Relaxed surfaces of Ta2CAs (P63/mmc)

Miller indices refer to the conventional cell with roughly a = 3.3 Å, c = 12.1 Å. A slab's termination, or an adsorbate's site, needn't be the most stable one. Unless it was free, the lattice is the bulk crystal's, which may come from another functional.

A (0001) slab (4 As, 4 C and 8 Ta atoms), relaxed in RPBE:
16
Lattice="3.3519 0 0 0 5.8057 0 0 0 26.8809" pbc="T T F"
As 1.676 4.933 7.403
Ta 0 3.882 9.289
Ta 1.676 0.92 9.351
C 1.676 2.914 10.436
C 0 5.769 10.409
Ta 0 1.928 11.574
Ta 1.676 4.825 11.603
As 1.676 0.954 13.443
As 0 3.857 13.438
Ta 0 1.922 15.278
Ta 1.676 4.831 15.307
C 0 0.011 16.444
C 1.676 2.866 16.472
Ta 0 3.823 17.53
Ta 1.676 0.979 17.592
As 0 2.031 19.478

A (0001) slab with H added as an adsorbate (8 As, 8 C, 1 H and 16 Ta atoms), relaxed in RPBE with the first 22 atoms held:
33
Lattice="3.3519 5.8057 0 -3.3519 5.8057 0 0 0 26.8809" pbc="T T F"
As -1.676 4.933 6.153
As 1.676 4.933 6.153
Ta 0 3.882 8.039
Ta 0 9.688 8.039
Ta -1.676 6.726 8.101
Ta 1.676 6.726 8.101
C -1.676 2.914 9.186
C 1.676 2.914 9.186
C 0 5.769 9.159
C 0 11.574 9.159
Ta 0 1.928 10.324
Ta 0 7.734 10.324
Ta -1.676 4.825 10.353
Ta 1.676 4.825 10.353
As 0 3.857 12.188
As -1.676 6.76 12.193
As 1.676 6.76 12.193
As 0 9.663 12.188
Ta 0 1.922 14.028
Ta 0 7.728 14.028
Ta -1.676 4.831 14.057
Ta 1.676 4.831 14.057
C -3.344 5.816 15.205
C -0.008 5.816 15.205
C -1.676 8.68 15.188
C 1.676 8.676 15.221
Ta -0.013 3.823 16.279
Ta -1.676 6.787 16.349
Ta 1.676 6.794 16.332
Ta 0.013 9.629 16.279
H -1.676 4.817 17.216
As 0.015 2.022 18.227
As -0.017 7.828 18.227

A (0001) slab with O added as an adsorbate (8 As, 8 C, 1 O and 16 Ta atoms), relaxed in RPBE with the first 22 atoms held:
33
Lattice="3.3519 5.8057 0 -3.3519 5.8057 0 0 0 26.8809" pbc="T T F"
As -1.676 4.933 6.153
As 1.676 4.933 6.153
Ta 0 3.882 8.039
Ta 0 9.688 8.039
Ta -1.676 6.726 8.101
Ta 1.676 6.726 8.101
C -1.676 2.914 9.186
C 1.676 2.914 9.186
C 0 5.769 9.159
C 0 11.574 9.159
Ta 0 1.928 10.324
Ta 0 7.734 10.324
Ta -1.676 4.825 10.353
Ta 1.676 4.825 10.353
As 0 3.857 12.188
As -1.676 6.76 12.193
As 1.676 6.76 12.193
As 0 9.663 12.188
Ta 0 1.922 14.028
Ta 0 7.728 14.028
Ta -1.676 4.831 14.057
Ta 1.676 4.831 14.057
C 0.001 0.009 15.196
C -0.001 5.815 15.196
C -1.676 8.679 15.197
C 1.676 8.679 15.213
Ta -0.082 3.846 16.33
Ta 1.676 6.806 16.325
Ta 0.082 9.651 16.33
Ta -1.676 6.675 16.392
O -1.676 4.798 17.381
As -0.005 1.984 18.237
As 0.005 7.79 18.237
